Relaxed structures from a DFT study of RhCl2 adsorbed on Si-terminated MnP-type RhSi(011) (axes b < a < c)

They can include metastable forms and reference structures, such as a clean host or a free molecule. Learned potentials proposed many of the starting structures, and made any amorphous part.

A slab (Cl2Rh49Si48), relaxed in rev-vdW-DF2 with the first 48 atoms held:
99
Lattice="13.2151 0 0 -5.5688 11.9845 0 0 0 22.5" pbc="T T F"
Si 12.645 1.027 6
Si 5.431 1.414 6
Si 7.949 4.023 6
Si 0.735 4.41 6
Si 3.253 7.019 6
Si 9.255 7.406 6
Si -1.443 10.016 6
Si 4.559 10.403 6
Rh 10.353 0.718 6.726
Rh 1.421 2.201 6.726
Rh 5.657 3.714 6.726
Rh 9.94 5.197 6.726
Rh 0.961 6.71 6.726
Rh 5.244 8.194 6.726
Rh -3.735 9.707 6.726
Rh 0.548 11.19 6.726
Rh 3.475 0.243 6.992
Rh 7.711 1.756 6.992
Rh -1.221 3.239 6.992
Rh 3.015 4.752 6.992
Rh 7.298 6.235 6.992
Rh -1.681 7.748 6.992
Rh 2.602 9.231 6.992
Rh 6.838 10.744 6.992
Si 3.701 2.543 7.718
Si 9.702 2.93 7.718
Si -0.995 5.539 7.718
Si 5.006 5.926 7.718
Si 7.524 8.535 7.718
Si 0.31 8.922 7.718
Si 2.828 11.531 7.718
Si -4.386 11.918 7.718
Si 0.161 2.173 8.795
Si 6.162 2.559 8.795
Si 8.68 5.169 8.795
Si 1.466 5.556 8.795
Si 3.984 8.165 8.795
Si -3.23 8.552 8.795
Si -0.712 11.161 8.795
Si 5.289 11.548 8.795
Rh 6.848 0.35 9.521
Rh 11.084 1.863 9.521
Rh 2.152 3.346 9.521
Rh 6.388 4.859 9.521
Rh -2.544 6.343 9.521
Rh 1.692 7.856 9.521
Rh 5.975 9.339 9.521
Rh -3.004 10.852 9.521
Rh 4.225 1.395 9.729
Rh 8.438 2.923 9.734
Rh 3.738 5.905 9.728
Rh 8.047 7.387 9.718
Rh -0.952 8.915 9.722
Rh 3.352 10.386 9.746
Rh 7.569 11.908 9.739
Rh -0.461 4.415 9.76
Si 9.119 0.714 10.486
Si 1.933 1.079 10.48
Si 4.432 3.707 10.502
Si 10.444 4.085 10.474
Si -0.279 6.726 10.497
Si 5.75 7.071 10.476
Si 8.247 9.693 10.484
Si 1.056 10.068 10.492
Si 0.927 3.424 11.642
Si 2.308 6.774 11.565
Si 5.623 0.471 11.67
Si 11.713 0.789 11.667
Si 6.97 3.816 11.707
Si 9.439 6.459 11.664
Si 4.748 9.459 11.657
Si -2.393 9.778 11.657
Rh -1.39 3.159 12.25
Rh 7.132 6.175 12.22
Rh 2.452 9.134 12.244
Rh 3.317 0.169 12.255
Rh 7.709 1.581 12.265
Rh 3.012 4.567 12.305
Rh -1.669 7.567 12.264
Rh 6.833 10.559 12.273
Rh 0.726 1.172 12.506
Rh 5.019 2.643 12.487
Rh 9.232 4.173 12.489
Rh 0.351 5.573 12.458
Rh 4.532 7.145 12.53
Rh 8.834 8.632 12.499
Rh -0.17 10.152 12.491
Rh 4.147 11.635 12.505
Si 9.935 1.958 13.041
Si 1.84 11.309 13.05
Si 2.732 2.342 13.078
Si -1.968 5.345 13.057
Si 6.524 8.312 13.072
Si -4.149 10.934 13.056
Si 5.25 4.96 13.299
Si 0.379 8.026 13.362
Rh 2.234 6.819 13.959
Cl 5.494 4.794 15.376
Cl 0.624 7.779 15.571

A slab (Cl2Rh49Si48), relaxed in rev-vdW-DF2 with the first 48 atoms held:
99
Lattice="13.2151 0 0 -5.5688 11.9845 0 0 0 22.5" pbc="T T F"
Si 12.645 1.027 6
Si 5.431 1.414 6
Si 7.949 4.023 6
Si 0.735 4.41 6
Si 3.253 7.019 6
Si 9.255 7.406 6
Si -1.443 10.016 6
Si 4.559 10.403 6
Rh 10.353 0.718 6.726
Rh 1.421 2.201 6.726
Rh 5.657 3.714 6.726
Rh 9.94 5.197 6.726
Rh 0.961 6.71 6.726
Rh 5.244 8.194 6.726
Rh -3.735 9.707 6.726
Rh 0.548 11.19 6.726
Rh 3.475 0.243 6.992
Rh 7.711 1.756 6.992
Rh -1.221 3.239 6.992
Rh 3.015 4.752 6.992
Rh 7.298 6.235 6.992
Rh -1.681 7.748 6.992
Rh 2.602 9.231 6.992
Rh 6.838 10.744 6.992
Si 3.701 2.543 7.718
Si 9.702 2.93 7.718
Si -0.995 5.539 7.718
Si 5.006 5.926 7.718
Si 7.524 8.535 7.718
Si 0.31 8.922 7.718
Si 2.828 11.531 7.718
Si -4.386 11.918 7.718
Si 0.161 2.173 8.795
Si 6.162 2.559 8.795
Si 8.68 5.169 8.795
Si 1.466 5.556 8.795
Si 3.984 8.165 8.795
Si -3.23 8.552 8.795
Si -0.712 11.161 8.795
Si 5.289 11.548 8.795
Rh 6.848 0.35 9.521
Rh 11.084 1.863 9.521
Rh 2.152 3.346 9.521
Rh 6.388 4.859 9.521
Rh -2.544 6.343 9.521
Rh 1.692 7.856 9.521
Rh 5.975 9.339 9.521
Rh -3.004 10.852 9.521
Rh 4.232 1.413 9.746
Rh 8.427 2.909 9.733
Rh -0.479 4.395 9.74
Rh 3.748 5.917 9.722
Rh 8.044 7.384 9.732
Rh -0.95 8.915 9.735
Rh 3.352 10.386 9.73
Rh 7.569 11.906 9.737
Si 9.126 0.704 10.499
Si 1.928 1.086 10.483
Si 4.438 3.718 10.501
Si 10.417 4.083 10.518
Si -0.273 6.703 10.478
Si 5.764 7.064 10.502
Si 8.252 9.694 10.492
Si 1.058 10.073 10.479
Si 5.621 0.453 11.639
Si 7.009 3.795 11.573
Si 9.451 6.489 11.646
Si 2.316 6.789 11.636
Si 11.714 0.797 11.661
Si 0.919 3.463 11.656
Si 4.764 9.477 11.672
Si -2.375 9.8 11.665
Rh 3.028 4.564 12.216
Rh 2.457 9.173 12.247
Rh 3.313 0.178 12.266
Rh 7.711 1.578 12.307
Rh -1.379 3.177 12.263
Rh 7.177 6.18 12.256
Rh -1.663 7.592 12.27
Rh 6.847 10.571 12.281
Rh 0.721 1.183 12.507
Rh 5.034 2.582 12.481
Rh 0.336 5.648 12.495
Rh 4.523 7.156 12.476
Rh 8.857 8.657 12.518
Rh -0.142 10.171 12.508
Rh 4.151 11.646 12.529
Rh 9.291 4.222 12.631
Si 0.569 7.954 13.042
Si 9.972 1.962 13.07
Si 2.724 2.361 13.061
Si -1.936 5.373 13.062
Si 6.54 8.314 13.059
Si -4.141 10.955 13.057
Si 1.848 11.336 13.072
Si 4.88 5.09 13.629
Rh 6.805 3.95 13.867
Cl 8.492 4.628 15.264
Cl 4.23 5.554 15.583

A slab (Cl2Rh49Si48), relaxed in rev-vdW-DF2 with the first 48 atoms held:
99
Lattice="13.2151 0 0 -5.5688 11.9845 0 0 0 22.5" pbc="T T F"
Si 12.645 1.027 6
Si 5.431 1.414 6
Si 7.949 4.023 6
Si 0.735 4.41 6
Si 3.253 7.019 6
Si 9.255 7.406 6
Si -1.443 10.016 6
Si 4.559 10.403 6
Rh 10.353 0.718 6.726
Rh 1.421 2.201 6.726
Rh 5.657 3.714 6.726
Rh 9.94 5.197 6.726
Rh 0.961 6.71 6.726
Rh 5.244 8.194 6.726
Rh -3.735 9.707 6.726
Rh 0.548 11.19 6.726
Rh 3.475 0.243 6.992
Rh 7.711 1.756 6.992
Rh -1.221 3.239 6.992
Rh 3.015 4.752 6.992
Rh 7.298 6.235 6.992
Rh -1.681 7.748 6.992
Rh 2.602 9.231 6.992
Rh 6.838 10.744 6.992
Si 3.701 2.543 7.718
Si 9.702 2.93 7.718
Si -0.995 5.539 7.718
Si 5.006 5.926 7.718
Si 7.524 8.535 7.718
Si 0.31 8.922 7.718
Si 2.828 11.531 7.718
Si -4.386 11.918 7.718
Si 0.161 2.173 8.795
Si 6.162 2.559 8.795
Si 8.68 5.169 8.795
Si 1.466 5.556 8.795
Si 3.984 8.165 8.795
Si -3.23 8.552 8.795
Si -0.712 11.161 8.795
Si 5.289 11.548 8.795
Rh 6.848 0.35 9.521
Rh 11.084 1.863 9.521
Rh 2.152 3.346 9.521
Rh 6.388 4.859 9.521
Rh -2.544 6.343 9.521
Rh 1.692 7.856 9.521
Rh 5.975 9.339 9.521
Rh -3.004 10.852 9.521
Rh 4.225 1.398 9.738
Rh -0.474 4.396 9.73
Rh 3.747 5.915 9.729
Rh 8.04 7.375 9.728
Rh -0.951 8.91 9.735
Rh 3.347 10.383 9.735
Rh 7.575 11.901 9.737
Rh 8.459 2.946 9.763
Si 9.127 0.708 10.487
Si 1.93 1.081 10.477
Si 4.42 3.705 10.482
Si 10.456 4.095 10.526
Si -0.264 6.702 10.49
Si 5.74 7.078 10.497
Si 8.269 9.665 10.53
Si 1.055 10.072 10.49
Si 11.708 0.796 11.648
Si 0.92 3.462 11.641
Si 6.967 3.771 11.619
Si 9.438 6.468 11.584
Si 5.629 0.47 11.664
Si 2.335 6.814 11.665
Si 4.743 9.463 11.659
Si -2.376 9.802 11.653
Rh -1.684 7.586 12.243
Rh 3.321 0.191 12.269
Rh 7.716 1.569 12.271
Rh -1.393 3.184 12.275
Rh 3.026 4.592 12.26
Rh 7.13 6.166 12.272
Rh 2.444 9.17 12.28
Rh 6.853 10.575 12.266
Rh 0.713 1.189 12.496
Rh 5.022 2.652 12.51
Rh 9.126 4.13 12.514
Rh 0.356 5.629 12.49
Rh 4.552 7.174 12.54
Rh -0.153 10.169 12.509
Rh 4.153 11.636 12.511
Rh 8.865 8.681 12.662
Si 2.708 2.366 13.043
Si 9.959 1.95 13.067
Si 5.232 4.954 13.076
Si 0.535 7.944 13.053
Si 6.525 8.376 13.068
Si -4.149 10.998 13.053
Si 1.842 11.344 13.063
Si -1.805 5.271 13.282
Rh 9.566 6.314 13.949
Cl 8.436 4.505 14.992
Cl -3.736 8.255 15.242

A slab (Cl2Rh49Si48), relaxed in rev-vdW-DF2 with the first 48 atoms held:
99
Lattice="13.2151 0 0 -5.5688 11.9845 0 0 0 22.5" pbc="T T F"
Si 12.645 1.027 6
Si 5.431 1.414 6
Si 7.949 4.023 6
Si 0.735 4.41 6
Si 3.253 7.019 6
Si 9.255 7.406 6
Si -1.443 10.016 6
Si 4.559 10.403 6
Rh 10.353 0.718 6.726
Rh 1.421 2.201 6.726
Rh 5.657 3.714 6.726
Rh 9.94 5.197 6.726
Rh 0.961 6.71 6.726
Rh 5.244 8.194 6.726
Rh -3.735 9.707 6.726
Rh 0.548 11.19 6.726
Rh 3.475 0.243 6.992
Rh 7.711 1.756 6.992
Rh -1.221 3.239 6.992
Rh 3.015 4.752 6.992
Rh 7.298 6.235 6.992
Rh -1.681 7.748 6.992
Rh 2.602 9.231 6.992
Rh 6.838 10.744 6.992
Si 3.701 2.543 7.718
Si 9.702 2.93 7.718
Si -0.995 5.539 7.718
Si 5.006 5.926 7.718
Si 7.524 8.535 7.718
Si 0.31 8.922 7.718
Si 2.828 11.531 7.718
Si -4.386 11.918 7.718
Si 0.161 2.173 8.795
Si 6.162 2.559 8.795
Si 8.68 5.169 8.795
Si 1.466 5.556 8.795
Si 3.984 8.165 8.795
Si -3.23 8.552 8.795
Si -0.712 11.161 8.795
Si 5.289 11.548 8.795
Rh 6.848 0.35 9.521
Rh 11.084 1.863 9.521
Rh 2.152 3.346 9.521
Rh 6.388 4.859 9.521
Rh -2.544 6.343 9.521
Rh 1.692 7.856 9.521
Rh 5.975 9.339 9.521
Rh -3.004 10.852 9.521
Rh 4.228 1.394 9.728
Rh 8.438 2.925 9.735
Rh -0.475 4.386 9.73
Rh 3.741 5.922 9.702
Rh 8.046 7.386 9.721
Rh -0.948 8.905 9.739
Rh 3.352 10.384 9.738
Rh 7.571 11.913 9.74
Si 4.461 3.699 10.446
Si 9.12 0.713 10.479
Si 1.938 1.087 10.481
Si 10.444 4.084 10.481
Si -0.256 6.666 10.537
Si 5.755 7.064 10.472
Si 8.252 9.692 10.486
Si 1.054 10.07 10.479
Si 0.923 3.454 11.645
Si 2.303 6.794 11.614
Si 5.601 0.482 11.661
Si 11.695 0.791 11.66
Si 6.959 3.818 11.714
Si 9.434 6.459 11.662
Si 4.745 9.454 11.675
Si -2.38 9.778 11.664
Rh 2.991 4.571 12.075
Rh -1.381 3.174 12.249
Rh 7.131 6.162 12.232
Rh 3.295 0.17 12.252
Rh 7.703 1.599 12.256
Rh -1.667 7.568 12.272
Rh 2.442 9.155 12.263
Rh 6.835 10.561 12.264
Rh 0.707 1.177 12.477
Rh 4.979 2.658 12.496
Rh 9.23 4.167 12.497
Rh 4.525 7.128 12.462
Rh 8.84 8.634 12.509
Rh -0.152 10.166 12.502
Rh 4.136 11.638 12.502
Rh 0.359 5.642 12.657
Si 1.836 11.347 13.03
Si 9.937 1.961 13.051
Si -1.98 5.346 13.054
Si 0.547 7.966 13.069
Si 6.525 8.308 13.055
Si -4.154 10.943 13.052
Si 2.684 2.307 13.222
Si 5.237 4.945 13.342
Rh 3.36 3.948 14.568
Cl 1.317 4.954 15.063
Cl 5.575 5.114 15.505

A slab (Cl2Rh49Si48), relaxed in rev-vdW-DF2 with the first 48 atoms held:
99
Lattice="13.2151 0 0 -5.5688 11.9845 0 0 0 22.5" pbc="T T F"
Si 12.645 1.027 6
Si 5.431 1.414 6
Si 7.949 4.023 6
Si 0.735 4.41 6
Si 3.253 7.019 6
Si 9.255 7.406 6
Si -1.443 10.016 6
Si 4.559 10.403 6
Rh 10.353 0.718 6.726
Rh 1.421 2.201 6.726
Rh 5.657 3.714 6.726
Rh 9.94 5.197 6.726
Rh 0.961 6.71 6.726
Rh 5.244 8.194 6.726
Rh -3.735 9.707 6.726
Rh 0.548 11.19 6.726
Rh 3.475 0.243 6.992
Rh 7.711 1.756 6.992
Rh -1.221 3.239 6.992
Rh 3.015 4.752 6.992
Rh 7.298 6.235 6.992
Rh -1.681 7.748 6.992
Rh 2.602 9.231 6.992
Rh 6.838 10.744 6.992
Si 3.701 2.543 7.718
Si 9.702 2.93 7.718
Si -0.995 5.539 7.718
Si 5.006 5.926 7.718
Si 7.524 8.535 7.718
Si 0.31 8.922 7.718
Si 2.828 11.531 7.718
Si -4.386 11.918 7.718
Si 0.161 2.173 8.795
Si 6.162 2.559 8.795
Si 8.68 5.169 8.795
Si 1.466 5.556 8.795
Si 3.984 8.165 8.795
Si -3.23 8.552 8.795
Si -0.712 11.161 8.795
Si 5.289 11.548 8.795
Rh 6.848 0.35 9.521
Rh 11.084 1.863 9.521
Rh 2.152 3.346 9.521
Rh 6.388 4.859 9.521
Rh -2.544 6.343 9.521
Rh 1.692 7.856 9.521
Rh 5.975 9.339 9.521
Rh -3.004 10.852 9.521
Rh 4.218 1.388 9.734
Rh 8.437 2.924 9.728
Rh -0.474 4.39 9.726
Rh 3.747 5.92 9.737
Rh 8.042 7.369 9.727
Rh -0.956 8.918 9.73
Rh 3.347 10.383 9.732
Rh 7.563 11.92 9.692
Si 8.292 9.682 10.415
Si 9.123 0.722 10.476
Si 1.916 1.083 10.482
Si 4.429 3.7 10.483
Si 10.444 4.073 10.494
Si -0.277 6.704 10.476
Si 5.759 7.062 10.503
Si 1.043 10.079 10.479
Si 0.919 3.464 11.649
Si 4.702 9.385 11.625
Si 5.598 0.472 11.675
Si 11.685 0.837 11.71
Si 7.02 3.796 11.678
Si 9.417 6.437 11.682
Si 2.303 6.789 11.667
Si -2.454 9.81 11.731
Rh 6.736 10.512 11.999
Rh -1.38 3.189 12.245
Rh -1.713 7.575 12.245
Rh 3.271 0.161 12.258
Rh 7.728 1.567 12.259
Rh 3.019 4.58 12.258
Rh 7.114 6.176 12.296
Rh 2.411 9.159 12.256
Rh 8.79 8.636 12.447
Rh 4.155 11.597 12.438
Rh 0.721 1.211 12.54
Rh 5.018 2.648 12.509
Rh 9.234 4.137 12.516
Rh 0.306 5.646 12.496
Rh 4.531 7.171 12.508
Rh -0.185 10.171 12.488
Si 0.515 7.951 13.03
Si 2.71 2.352 13.065
Si 5.243 4.953 13.073
Si -1.999 5.335 13.072
Si 1.848 11.343 13.053
Si 6.51 8.399 13.223
Si 9.953 1.922 13.254
Si -4.356 10.945 13.256
Rh 6.87 11.665 14.243
Cl 6.256 9.4 15.195
Cl 10.521 1.455 15.292

A slab (Cl2Rh49Si48), relaxed in rev-vdW-DF2 with the first 48 atoms held:
99
Lattice="13.2151 0 0 -5.5688 11.9845 0 0 0 22.5" pbc="T T F"
Si 12.645 1.027 6
Si 5.431 1.414 6
Si 7.949 4.023 6
Si 0.735 4.41 6
Si 3.253 7.019 6
Si 9.255 7.406 6
Si -1.443 10.016 6
Si 4.559 10.403 6
Rh 10.353 0.718 6.726
Rh 1.421 2.201 6.726
Rh 5.657 3.714 6.726
Rh 9.94 5.197 6.726
Rh 0.961 6.71 6.726
Rh 5.244 8.194 6.726
Rh -3.735 9.707 6.726
Rh 0.548 11.19 6.726
Rh 3.475 0.243 6.992
Rh 7.711 1.756 6.992
Rh -1.221 3.239 6.992
Rh 3.015 4.752 6.992
Rh 7.298 6.235 6.992
Rh -1.681 7.748 6.992
Rh 2.602 9.231 6.992
Rh 6.838 10.744 6.992
Si 3.701 2.543 7.718
Si 9.702 2.93 7.718
Si -0.995 5.539 7.718
Si 5.006 5.926 7.718
Si 7.524 8.535 7.718
Si 0.31 8.922 7.718
Si 2.828 11.531 7.718
Si -4.386 11.918 7.718
Si 0.161 2.173 8.795
Si 6.162 2.559 8.795
Si 8.68 5.169 8.795
Si 1.466 5.556 8.795
Si 3.984 8.165 8.795
Si -3.23 8.552 8.795
Si -0.712 11.161 8.795
Si 5.289 11.548 8.795
Rh 6.848 0.35 9.521
Rh 11.084 1.863 9.521
Rh 2.152 3.346 9.521
Rh 6.388 4.859 9.521
Rh -2.544 6.343 9.521
Rh 1.692 7.856 9.521
Rh 5.975 9.339 9.521
Rh -3.004 10.852 9.521
Rh 4.225 1.397 9.746
Rh 8.442 2.92 9.739
Rh -0.471 4.391 9.729
Rh 3.742 5.919 9.734
Rh -0.958 8.902 9.728
Rh 3.351 10.384 9.718
Rh 7.567 11.911 9.722
Rh 8.058 7.411 9.759
Si 9.12 0.705 10.484
Si 1.929 1.08 10.491
Si 4.424 3.71 10.486
Si 10.453 4.076 10.48
Si -0.264 6.703 10.501
Si 5.748 7.081 10.475
Si 8.241 9.722 10.498
Si 1.054 10.068 10.476
Si 9.446 6.421 11.642
Si -2.386 9.771 11.565
Si 5.621 0.471 11.658
Si 11.695 0.789 11.657
Si 0.927 3.468 11.67
Si 7.017 3.786 11.667
Si 2.275 6.813 11.707
Si 4.744 9.455 11.664
Rh 3.324 0.146 12.244
Rh 2.437 9.171 12.219
Rh 7.707 1.571 12.273
Rh -1.379 3.165 12.254
Rh 3.014 4.578 12.266
Rh 7.13 6.156 12.25
Rh -1.683 7.564 12.306
Rh 6.851 10.563 12.264
Rh 0.703 1.165 12.489
Rh 5.02 2.647 12.506
Rh 9.246 4.169 12.506
Rh 0.323 5.639 12.485
Rh 4.537 7.169 12.489
Rh 8.871 8.569 12.459
Rh -0.163 10.142 12.529
Rh 4.138 11.628 12.499
Si 5.239 4.954 13.041
Si 9.939 1.946 13.056
Si 2.713 2.321 13.05
Si -1.963 5.338 13.078
Si 6.552 8.341 13.057
Si 1.829 11.309 13.073
Si 0.555 7.956 13.297
Si -4.319 11.025 13.364
Rh -2.465 9.819 13.957
Cl 0.799 7.79 15.375
Cl -4.079 10.78 15.573
